Relaxed structures from a DFT study of Mg on Si's site in a stack of amorphous SiO2 between Mo(110) electrodes with 1.8 more O per nm²

They can include metastable forms and reference structures, such as a clean host or a free molecule. Learned potentials proposed many of the starting structures, and made any amorphous part.

A periodic cell (MgMo80O88Si41), relaxed in r2SCAN:
210
Lattice="10.3305 0 0 -0.961 10.8722 0 0.6395 -0.0669 28.3016" pbc="T T T"
Mo 8.009 3.119 0.035
Mo 5.322 3.804 0.047
Mo 2.781 4.315 0.035
Mo 5.11 6.471 0.025
Mo 2.459 7.215 0.032
Mo 7.38 8.581 0.042
Mo -0.452 10.717 0.04
Mo 8.154 0.498 0.116
Mo 2.952 1.743 0.079
Mo 7.748 5.901 0.105
Mo -0.101 7.811 0.065
Mo 2.102 9.877 0.15
Mo 4.393 0.019 2.164
Mo 9.375 1.409 2.211
Mo 6.731 2.121 2.228
Mo 4.141 2.75 2.237
Mo 1.464 3.443 2.205
Mo 9.144 4.128 2.219
Mo 6.514 4.81 2.208
Mo 3.879 5.496 2.183
Mo 1.22 6.152 2.232
Mo 8.905 6.834 2.197
Mo 6.234 7.546 2.179
Mo 3.632 8.196 2.224
Mo 0.994 8.891 2.225
Mo 8.682 9.549 2.175
Mo 6.021 10.28 2.184
Mo 1.681 0.745 2.26
Mo 8.188 0.398 4.438
Mo 7.962 3.109 4.428
Mo 2.668 4.457 4.444
Mo 0.033 5.15 4.437
Mo 7.697 5.84 4.443
Mo 5.056 6.51 4.428
Mo 2.438 7.183 4.446
Mo -0.225 7.876 4.441
Mo 7.455 8.562 4.425
Mo -0.452 10.6 4.449
Mo 5.556 1.07 4.46
Mo 2.914 1.728 4.45
Mo 0.254 2.443 4.46
Mo 5.301 3.794 4.458
Mo 4.824 9.216 4.453
Mo 2.192 9.902 4.454
Mo 1.45 3.439 6.647
Mo 6.47 4.815 6.641
Mo 8.895 6.854 6.613
Mo 1.002 8.895 6.642
Mo 4.364 0.028 6.678
Mo 1.685 0.737 6.71
Mo 9.398 1.403 6.68
Mo 6.71 2.099 6.715
Mo 4.081 2.754 6.739
Mo 9.113 4.145 6.697
Mo 3.829 5.499 6.702
Mo 1.187 6.165 6.686
Mo 6.265 7.549 6.676
Mo 3.623 8.194 6.692
Mo 8.676 9.579 6.711
Mo 6.035 10.231 6.713
Mo 7.951 3.094 8.813
Mo -0.072 5.152 8.756
Mo 5.021 6.552 8.787
Mo -0.269 7.911 8.843
Mo 7.443 8.489 8.821
Mo 2.228 9.93 8.823
Mo 8.238 0.582 8.858
Mo 5.667 1.047 8.915
Mo 3.064 1.666 8.881
Mo 0.247 2.515 8.88
Mo 2.441 4.441 8.883
Mo 7.496 5.833 8.889
Mo 4.887 9.37 8.939
Mo -0.393 10.478 8.864
Mo 5.184 3.97 9.008
Mo 2.428 7.31 8.95
O 1.884 2.78 10.011
O 6.958 4.187 10.195
O 9.203 6.284 10.201
O 9.961 0.877 10.316
O 4.875 2.302 10.302
O 3.966 6.971 10.609
O 6.483 9.098 10.573
Si 3.913 5.341 10.797
Si 1.014 8.437 10.907
O 2.271 5.033 11.262
Mg 5.921 3.417 11.802
Si 9.32 6.611 11.831
Si 9.704 0.987 11.945
O 1.454 9.66 11.913
O 0.43 7.325 12.02
Si 7.219 9.054 12.029
O 8.204 7.759 12.124
O 9.167 2.482 12.251
O 4.342 4.631 12.321
O 7.864 10.538 12.293
O 9.187 5.211 12.614
Si 2.72 4.392 12.7
O 0.726 0.842 12.788
O 3.819 9.812 12.933
O 2.414 2.86 13.011
O 7.101 3.656 13.248
Si 8.666 3.751 13.217
O 6.207 8.804 13.254
Si 2.245 9.897 13.29
Si 1.776 1.569 13.755
O 2.172 5.314 13.884
O 2.945 0.483 13.955
Si 4.974 9.466 14.013
O 1.883 8.795 14.431
O 6.358 -0.014 14.714
O 9.446 3.616 14.661
O 4.373 8.414 15.084
O 1.115 1.993 15.167
O 5.501 2.454 15.333
Si 2.412 5.247 15.489
Si 2.85 8.267 15.625
O 3.874 4.559 15.657
Si 6.296 1.121 15.832
Si 0.182 3.182 15.796
O 2.446 6.76 16.03
O 1.2 4.411 16.168
O 7.802 1.466 16.274
Si 5.025 3.655 16.317
O 6.359 4.464 16.809
O 2.721 9.19 16.937
O 5.538 0.63 17.179
O 9.815 2.668 17.191
O 5.278 6.792 17.31
Si 8.695 1.551 17.614
O 4.354 2.983 17.634
O 0.323 9.777 17.734
Si 6.448 5.72 17.824
O 9.352 0.11 17.903
O 7.994 6.182 18.05
Si 1.88 9.998 18.034
O 3.127 0.717 18.082
Si 4.542 1.473 18.154
Si 9.384 10.015 18.698
Si 4.5 6.662 18.767
O 2.94 6.199 18.858
O 8.722 8.556 18.92
O 7.785 1.825 18.957
O 0.223 6.596 19.065
Si 8.955 6.969 19.128
O 5.621 5.535 19.262
O 4.706 8.078 19.477
O 2.263 9.455 19.487
O 5.216 1.505 19.622
Si 1.632 6.273 19.855
Si 6.744 1.144 20.029
O 5.884 10.392 20.089
O -0.48 10.7 20.101
O 8.403 6.614 20.602
O 1.458 4.878 20.657
Si 5.224 9.029 20.663
O 1.999 7.383 20.978
Si 2.354 8.963 21.009
O 7.004 1.701 21.52
O 6.398 8.264 21.458
O 3.865 9.276 21.547
Si -0.17 10.499 21.686
Si 7.389 7.016 21.779
O 1.212 9.681 21.888
Si 1.301 4.331 22.166
O 6.51 5.747 22.191
O 8.84 9.741 22.245
O 10.303 3.392 22.268
O 1.014 0.993 22.517
O 2.544 3.348 22.596
Si 7.378 1.569 23.076
O 8.223 7.418 23.108
O 8.945 1.236 23.249
Si 10.337 2.056 23.205
O 1.256 5.563 23.228
O 4.903 4.174 23.257
Si 5.771 5.481 23.588
Si 8.378 8.95 23.573
O 7.256 3.003 23.778
Si 3.568 3.507 23.836
O 6.466 0.494 23.873
O 4.836 6.7 24.05
O 7.036 9.375 24.373
O 9.652 9.086 24.569
O 3.986 2.226 24.736
O 0.407 2.55 24.701
O 4.34 9.113 24.698
O 6.819 5.253 24.826
Si 1.76 5.637 24.79
O 2.94 4.539 24.907
Si 5.643 10.085 24.866
O 2.439 7.123 25.027
Si 4.023 7.578 25.131
Si 7.236 3.74 25.195
O 0.461 5.078 25.651
Si 10.361 3.466 26.034
O 8.641 3.585 25.997
O 6.06 3.095 26.127
Si 9.753 9.019 26.146
Si 4.504 2.373 26.307
O 5.697 10.464 26.45
O 4.585 7.422 26.687
O 9.266 7.597 26.817
O 0.897 9.304 26.777
O 8.802 10.109 26.938
O 2.452 5.575 27.213
Mo 5.485 9.118 28.135
Mo 6.146 0.883 28.231
Mo 0.885 2.411 28.287
Mo 0.766 5.105 28.282

A periodic cell (MgMo80O88Si41), relaxed in r2SCAN:
210
Lattice="10.3305 0 0 -0.961 10.8722 0 0.6395 -0.0669 28.3016" pbc="T T T"
Mo 7.956 3.081 0.04
Mo 5.271 3.765 0.034
Mo 2.73 4.273 0.012
Mo 5.056 6.424 0.013
Mo 2.422 7.174 0.029
Mo 7.358 8.521 0.037
Mo 8.108 0.47 0.104
Mo 2.901 1.696 0.063
Mo 7.674 5.853 0.115
Mo -0.197 7.726 0.061
Mo 2.043 9.805 0.096
Mo -0.526 10.704 0.054
Mo 1.623 0.704 2.246
Mo 9.304 1.366 2.218
Mo 6.664 2.076 2.214
Mo 4.08 2.707 2.219
Mo 1.393 3.404 2.185
Mo 9.081 4.079 2.221
Mo 6.449 4.773 2.208
Mo 3.819 5.447 2.174
Mo 1.161 6.111 2.231
Mo 8.847 6.789 2.202
Mo 6.172 7.509 2.156
Mo 3.57 8.151 2.223
Mo 0.927 8.849 2.2
Mo 8.618 9.502 2.167
Mo 5.954 10.232 2.172
Mo 3.367 10.844 2.153
Mo 8.116 0.351 4.437
Mo 5.489 1.009 4.432
Mo 2.827 1.692 4.425
Mo 7.877 3.063 4.428
Mo 2.6 4.411 4.434
Mo -0.05 5.101 4.446
Mo 7.624 5.789 4.438
Mo 4.984 6.45 4.434
Mo 2.354 7.144 4.42
Mo -0.302 7.826 4.443
Mo 7.379 8.51 4.426
Mo 4.766 9.163 4.418
Mo 2.112 9.857 4.445
Mo -0.537 10.544 4.442
Mo 0.175 2.388 4.454
Mo 5.247 3.731 4.457
Mo 4.272 -0.007 6.574
Mo 1.361 3.392 6.617
Mo 3.738 5.445 6.641
Mo 0.906 8.844 6.633
Mo 1.584 0.694 6.698
Mo 9.298 1.366 6.711
Mo 6.673 2.029 6.737
Mo 4.013 2.681 6.679
Mo 9.039 4.086 6.673
Mo 6.394 4.748 6.671
Mo 1.121 6.113 6.677
Mo 8.796 6.823 6.663
Mo 6.206 7.465 6.667
Mo 3.549 8.122 6.688
Mo 8.566 9.538 6.732
Mo 5.952 10.183 6.704
Mo 4.705 9.301 8.738
Mo 2.929 1.568 8.773
Mo 2.403 4.289 8.834
Mo -0.118 5.06 8.777
Mo -0.355 7.853 8.827
Mo 2.121 9.881 8.76
Mo 5.504 1.037 8.899
Mo 0.035 2.454 8.882
Mo 7.74 3.109 8.947
Mo 5.103 3.941 8.883
Mo 7.655 5.732 8.913
Mo 5.061 6.501 8.882
Mo 2.405 7.203 8.899
Mo -0.516 10.413 8.897
Mo 7.303 8.505 8.995
Mo 8.142 0.233 9.099
O 1.76 2.661 9.924
O 6.984 1.643 10.127
O 9.314 6.307 10.273
O 6.601 6.833 10.268
O 9.863 0.948 10.407
O 3.73 6.918 10.54
Si 3.738 5.275 10.732
O 7.035 9.595 10.726
Si 1.108 8.729 10.812
O 2.255 4.812 11.414
Mg 6.372 5.125 11.68
O 0.726 7.464 11.837
Si 9.618 6.743 11.857
O 1.482 9.835 11.978
Si 9.865 1.198 12.057
Si 7.607 9.269 12.222
O 4.448 4.978 12.294
O 8.524 7.903 12.277
O 9.154 2.607 12.438
O 1.046 1.345 12.574
O 9.681 5.362 12.679
O 8.312 10.676 12.684
Si 2.944 4.498 12.859
O 3.903 9.883 12.942
O 7.338 4.401 13.113
O 6.385 8.949 13.232
Si 8.861 4.032 13.262
Si 2.326 9.957 13.334
O 2.935 2.979 13.351
Si 1.996 1.736 13.804
O 2.297 5.448 13.968
Si 5.105 9.56 13.983
O 2.97 0.488 14.086
O 2.019 8.8 14.436
O 6.475 0.083 14.681
O 9.491 3.816 14.769
O 1.147 2.118 15.13
O 4.526 8.497 15.068
O 5.676 2.563 15.315
Si 2.541 5.34 15.568
Si 3.009 8.335 15.638
O 4.011 4.658 15.692
Si 6.421 1.201 15.812
Si 0.266 3.302 15.836
O 2.609 6.848 16.12
O 1.328 4.492 16.233
O 7.924 1.518 16.283
Si 5.157 3.726 16.319
O 6.482 4.528 16.837
O 2.861 9.284 16.933
O 5.632 0.698 17.137
O 9.916 2.746 17.224
O 5.354 6.837 17.347
Si 8.81 1.605 17.625
O 4.458 3.033 17.609
O 0.436 9.798 17.754
O 9.486 0.169 17.892
Si 6.538 5.778 17.855
Si 1.992 10.05 18.037
O 3.221 0.772 18.077
Si 4.64 1.523 18.128
O 8.076 6.255 18.076
Si 9.491 10.063 18.705
Si 4.572 6.681 18.8
O 3.017 6.204 18.896
O 7.891 1.845 18.972
O 8.808 8.62 18.952
O 0.299 6.658 19.085
Si 9.034 7.032 19.159
O 5.708 5.566 19.288
O 4.764 8.092 19.521
O 2.373 9.511 19.496
O 5.313 1.543 19.595
Si 1.699 6.314 19.877
Si 6.829 1.165 20.022
O 5.954 10.411 20.079
O -0.387 10.755 20.109
O 8.473 6.661 20.628
O 1.477 4.923 20.676
Si 5.296 9.062 20.684
O 2.078 7.43 20.99
Si 2.436 9.011 21.017
O 7.052 1.705 21.525
O 6.468 8.301 21.487
O 3.943 9.325 21.573
Si -0.101 10.531 21.694
Si 7.451 7.046 21.805
O 1.289 9.727 21.894
Si 1.305 4.359 22.175
O 6.561 5.779 22.208
O 8.906 9.758 22.234
O 10.315 3.407 22.276
O 1.053 1.018 22.543
O 2.551 3.376 22.592
Si 7.404 1.573 23.084
O 8.284 7.446 23.136
Si 10.359 2.072 23.215
O 4.916 4.191 23.24
O 1.252 5.583 23.243
O 8.971 1.243 23.266
Si 5.786 5.495 23.582
Si 8.433 8.988 23.574
O 7.26 3.008 23.781
Si 3.579 3.531 23.827
O 6.49 0.499 23.883
O 4.837 6.707 24.034
O 7.08 9.4 24.37
O 9.703 9.16 24.572
O 3.98 2.242 24.723
O 0.417 2.562 24.715
O 4.372 9.113 24.705
O 6.809 5.253 24.839
Si 1.758 5.648 24.804
O 2.951 4.56 24.902
Si 5.677 10.085 24.869
O 2.442 7.137 25.035
Si 4.031 7.579 25.125
Si 7.222 3.737 25.201
O 0.447 5.082 25.65
Si 10.345 3.475 26.037
O 8.627 3.579 26.003
O 6.045 3.079 26.126
Si 9.767 9.042 26.148
Si 4.479 2.373 26.301
O 5.727 10.448 26.46
O 4.582 7.395 26.679
O 9.27 7.608 26.765
O 0.901 9.321 26.826
O 8.778 10.099 26.937
O 2.404 5.55 27.203
Mo 5.38 9.089 28.132
Mo 6.086 0.84 28.221
Mo 0.837 2.378 28.289
Mo 0.714 5.082 28.276

A periodic cell (Mo80O88Si42), relaxed in r2SCAN:
210
Lattice="10.3305 0 0 -0.961 10.8722 0 0.6395 -0.0669 28.3016" pbc="T T T"
Mo 0.269 2.467 0.005
Mo 0.15 5.155 -0.003
Mo 5.138 6.451 0.047
Mo 8.191 0.487 0.138
Mo 2.987 1.725 0.102
Mo 8.028 3.108 0.056
Mo 5.352 3.788 0.071
Mo 2.802 4.303 0.06
Mo 7.777 5.884 0.133
Mo 2.487 7.196 0.058
Mo -0.078 7.787 0.084
Mo 7.405 8.566 0.059
Mo -0.424 10.699 0.06
Mo 2.126 9.856 0.158
Mo 4.43 0.008 2.183
Mo 9.409 1.4 2.23
Mo 1.501 3.433 2.225
Mo 9.181 4.117 2.246
Mo 6.547 4.799 2.233
Mo 3.917 5.483 2.209
Mo 8.945 6.82 2.223
Mo 6.271 7.534 2.2
Mo 3.667 8.186 2.244
Mo 1.03 8.878 2.239
Mo 8.722 9.54 2.195
Mo 6.055 10.27 2.201
Mo 1.719 0.734 2.277
Mo 6.77 2.109 2.25
Mo 4.18 2.743 2.259
Mo 1.258 6.14 2.259
Mo 7.487 8.554 4.446
Mo 8.227 0.39 4.464
Mo 5.591 1.06 4.473
Mo 2.95 1.721 4.459
Mo 0.3 2.428 4.485
Mo 8 3.101 4.452
Mo 5.347 3.777 4.497
Mo 2.714 4.447 4.478
Mo 0.08 5.131 4.471
Mo 7.736 5.829 4.462
Mo 5.096 6.49 4.459
Mo 2.481 7.17 4.471
Mo -0.18 7.858 4.466
Mo 4.866 9.208 4.459
Mo 2.23 9.892 4.476
Mo -0.417 10.583 4.456
Mo 8.937 6.834 6.633
Mo 4.385 0.021 6.651
Mo 1.733 0.727 6.721
Mo 9.438 1.397 6.701
Mo 1.518 3.426 6.681
Mo 9.183 4.146 6.687
Mo 6.528 4.8 6.694
Mo 1.26 6.143 6.744
Mo 6.307 7.55 6.672
Mo 3.675 8.186 6.716
Mo 1.045 8.866 6.664
Mo 8.703 9.576 6.734
Mo 6.049 10.253 6.742
Mo 6.782 2.07 6.761
Mo 4.148 2.754 6.76
Mo 3.889 5.495 6.754
Mo 3.057 1.63 8.83
Mo 8.02 3.045 8.838
Mo -0.004 5.116 8.762
Mo 5.11 6.576 8.836
Mo 7.487 8.516 8.814
Mo 2.276 9.91 8.839
Mo 0.241 2.508 8.88
Mo 7.605 5.918 8.862
Mo -0.194 7.902 8.872
Mo 4.892 9.365 8.851
Mo -0.377 10.449 8.856
Mo 8.247 0.421 9.045
Mo 5.621 1.173 8.954
Mo 2.589 4.352 9.022
Mo 2.495 7.328 9.044
Mo 5.199 3.987 9.15
O 1.876 2.689 10.034
O 9.279 6.285 10.216
O 9.996 0.852 10.318
O 7.265 4.318 10.277
O 7.218 1.737 10.483
O 6.745 9.502 10.533
O 4.041 6.984 10.623
Si 4.167 5.372 10.986
Si 1.062 8.422 10.961
Si 6.472 3.119 11.208
O 2.465 4.934 11.228
Si 9.31 6.66 11.828
Si 9.874 1.038 11.945
Si 7.337 9.219 12.042
O 1.378 9.665 11.992
O 0.441 7.301 12.069
O 8.217 7.844 12.081
O 9.383 2.557 12.244
O 8.086 10.614 12.474
O 0.986 1.005 12.608
O 4.38 5.037 12.615
O 9.03 5.272 12.628
O 7.082 3.425 12.727
Si 2.836 4.496 12.777
O 3.76 9.836 12.918
O 2.712 2.932 13.121
Si 8.656 3.747 13.092
O 6.203 8.937 13.147
Si 2.201 9.927 13.344
Si 1.896 1.682 13.735
O 1.987 5.323 13.863
Si 4.95 9.507 13.957
O 2.93 0.494 14.076
O 1.876 8.811 14.477
O 9.171 3.627 14.643
O 6.305 0.025 14.675
O 1.002 2.136 15.012
O 4.388 8.429 15.036
O 5.486 2.501 15.302
Si 2.273 5.271 15.461
O 3.703 4.507 15.64
Si 2.88 8.271 15.632
Si 10.358 3.243 15.718
Si 6.247 1.145 15.802
O 2.438 6.768 16.02
O 0.993 4.506 16.113
O 7.759 1.441 16.255
Si 4.927 3.678 16.276
O 6.245 4.543 16.719
O 2.768 9.177 16.963
O 5.489 0.654 17.146
O 9.739 2.681 17.128
O 5.195 6.849 17.339
Si 8.666 1.53 17.582
O 4.314 2.995 17.614
O 9.39 0.118 17.847
Si 6.361 5.747 17.794
O 0.345 9.73 17.754
O 7.912 6.19 18.036
Si 1.9 9.989 18.042
O 3.103 0.718 18.073
Si 4.512 1.489 18.142
Si 9.38 10.004 18.675
Si 4.427 6.644 18.793
O 7.772 1.772 18.942
O 2.864 6.197 18.866
O 8.678 8.561 18.875
O 0.151 6.581 19.061
Si 8.887 6.974 19.108
O 5.539 5.483 19.22
O 2.3 9.489 19.506
O 5.203 1.525 19.602
O 4.661 8.01 19.58
Si 1.557 6.281 19.864
Si 6.718 1.12 20.021
O 5.808 10.366 20.076
O 9.812 10.684 20.09
O 8.336 6.646 20.586
O 1.399 4.899 20.69
Si 5.181 9.016 20.715
O 1.917 7.41 20.969
Si 2.325 8.976 21.024
O 7 1.661 21.516
O 6.377 8.299 21.522
O 3.826 9.266 21.603
Si -0.2 10.516 21.679
Si 7.366 7.039 21.801
O 1.186 9.712 21.889
Si 1.27 4.355 22.203
O 6.491 5.764 22.203
O 10.267 3.425 22.319
O 8.824 9.757 22.267
O 0.983 1.024 22.483
O 2.514 3.364 22.614
Si 7.365 1.551 23.079
O 8.235 7.421 23.113
Si 10.323 2.068 23.223
O 4.884 4.177 23.247
O 8.934 1.244 23.278
O 1.248 5.584 23.268
Si 5.76 5.473 23.599
Si 8.389 8.949 23.596
O 7.216 2.985 23.777
Si 3.556 3.511 23.844
O 6.465 0.466 23.877
O 4.831 6.69 24.075
O 7.051 9.365 24.408
O 9.67 9.083 24.583
O 3.982 2.231 24.742
O 0.423 2.532 24.721
O 4.35 9.102 24.732
O 6.813 5.231 24.83
Si 1.763 5.639 24.828
O 2.944 4.541 24.924
Si 5.655 10.073 24.89
O 2.444 7.124 25.07
Si 7.232 3.718 25.199
Si 4.032 7.569 25.165
O 0.469 5.064 25.688
O 8.645 3.559 25.986
O 6.065 3.074 26.145
Si 10.364 3.447 26.054
Si 9.786 9.013 26.162
Si 4.5 2.368 26.316
O 5.715 10.463 26.47
O 4.609 7.405 26.713
O 9.299 7.592 26.831
O 0.931 9.297 26.796
O 8.837 10.104 26.956
O 2.473 5.561 27.232
Mo 6.181 0.875 28.243
Mo 5.521 9.107 28.157
